Relaxed structures from a DFT study of the reaction AlMe2(OiPr) → AlMe(OiPr)* + Me* (dissociative adsorption) on bare β-Si3N4(0001)

They can include metastable forms and reference structures, such as a clean host or a free molecule. Learned potentials proposed many of the starting structures, and made any amorphous part.

A slab (AlC5H31N60OSi45), relaxed in r2SCAN+rVV10 with the first 60 atoms held:
143
Lattice="13.1581 0 0 -6.5791 11.3953 0 0 0 27.5" pbc="T T F"
H 10.907 0.976 6
H 6.859 1.361 6
H 1.971 1.461 6
H 4.328 4.775 6
H 0.28 5.159 6
H 8.55 5.26 6
H -2.251 8.573 6
H 6.859 8.958 6
H 1.971 9.058 6
H 4.546 1.866 6.36
H -0.657 2.727 6.36
H 9.268 3.005 6.359
H -2.033 5.664 6.36
H 5.922 6.525 6.36
H 2.69 6.803 6.359
H 4.546 9.463 6.36
H -0.657 10.323 6.36
H -3.89 10.602 6.359
N 8.772 0 7.197
Si 10.487 0.212 7.197
Si 7.731 1.378 7.197
Si 1.52 2.207 7.197
N -0.203 2.392 7.197
N 4.609 2.426 7.197
N 8.752 2.779 7.197
N 2.193 3.798 7.197
Si 3.908 4.011 7.197
Si 1.152 5.177 7.197
Si 8.099 6.006 7.197
N -1.97 6.225 7.197
N 6.376 6.19 7.197
N 2.173 6.577 7.197
N -4.386 7.597 7.197
Si -2.672 7.809 7.197
Si 7.731 8.975 7.197
Si 1.52 9.804 7.197
N -0.203 9.989 7.197
N 4.609 10.023 7.197
N -4.406 10.375 7.197
N 4.386 0 8.649
N 10.985 1.02 8.649
N 1.97 1.372 8.649
N 6.782 1.406 8.649
Si 5.059 1.591 8.649
Si -1.152 2.42 8.649
Si 9.251 3.586 8.649
N -2.193 3.798 8.649
N 4.406 4.818 8.649
N 0.203 5.205 8.649
N 8.549 5.171 8.649
Si -1.52 5.39 8.649
Si 5.427 6.218 8.649
Si 2.672 7.384 8.649
N 4.386 7.597 8.649
N -2.173 8.617 8.649
N 1.97 8.969 8.649
N 6.782 9.003 8.649
Si 5.059 9.188 8.649
Si -1.152 10.017 8.649
Si -3.908 11.183 8.649
N 8.777 0.014 10.117
Si 10.501 0.219 10.129
Si 7.745 1.408 10.075
Si 1.482 2.204 10.074
N -0.239 2.363 10.116
N 4.669 2.418 10.118
N 8.732 2.831 10.12
N 2.2 3.8 10.124
Si 3.929 3.97 10.069
Si 1.168 5.196 10.07
Si 8.071 6.01 10.074
N -1.945 6.206 10.111
N 6.339 6.173 10.114
N 2.182 6.608 10.112
N 8.762 7.593 10.118
Si -2.664 7.783 10.066
Si 7.748 9.017 10.102
Si 1.494 9.82 10.064
N -0.226 9.96 10.103
N 4.612 10.02 10.074
N -4.408 10.418 10.112
N 6.831 1.311 11.549
N 2.047 1.443 11.527
N 0.231 5.133 11.534
N -2.252 8.633 11.519
N 2.009 9.025 11.523
Si 5.077 9.231 11.519
N 10.989 0.929 11.638
Si 5.107 1.562 11.639
Si -1.19 2.382 11.65
N 10.938 3.787 11.598
N 4.359 4.812 11.554
N 8.493 5.232 11.588
Si -1.51 5.364 11.635
Si 5.395 6.196 11.591
Si 2.622 7.413 11.629
N 6.802 8.991 11.557
Si -1.165 9.997 11.627
Si -3.892 11.195 11.645
N -2.175 11.393 11.583
Si 9.217 3.609 11.663
N 4.385 7.604 11.71
Si 8 1.405 12.788
Si 1.368 2.342 12.784
Si 3.887 3.748 12.796
Si 1.368 5.232 12.783
Si 7.905 6.27 12.792
Si -2.712 7.581 12.757
Si 1.331 9.968 12.769
N 4.668 2.381 13.048
N -0.203 2.486 13.013
N 8.724 2.811 13.048
N -1.945 6.199 13.024
N 2.173 6.596 13.023
Si 7.803 9.165 12.998
N 4.592 9.832 13.015
N -0.249 9.927 13.03
N -4.431 10.49 13.041
Si 10.616 0.041 13.146
N 6.281 6.416 13.051
N -4.362 7.654 13.207
N 2.21 11.344 13.234
N 2.221 3.793 13.261
Al 5.105 8.113 13.842
O 6.777 8.903 14.333
C 11.059 0.895 14.715
H 10.637 1.9 14.738
H 12.132 0.971 14.858
H 3.01 7.646 15.185
C 4.078 7.566 15.393
H -4.652 9.207 15.413
H 10.619 0.311 15.53
H 4.262 6.528 15.684
H 7.852 6.84 15.745
C 7.467 8.966 15.653
H -6.172 11.042 15.895
C 7.401 7.627 16.348
H 4.296 8.193 16.263
C 6.864 10.105 16.436
H 6.376 7.348 16.589
H 5.802 9.939 16.62
H 7.964 7.693 17.281
H -5.786 10.191 17.399
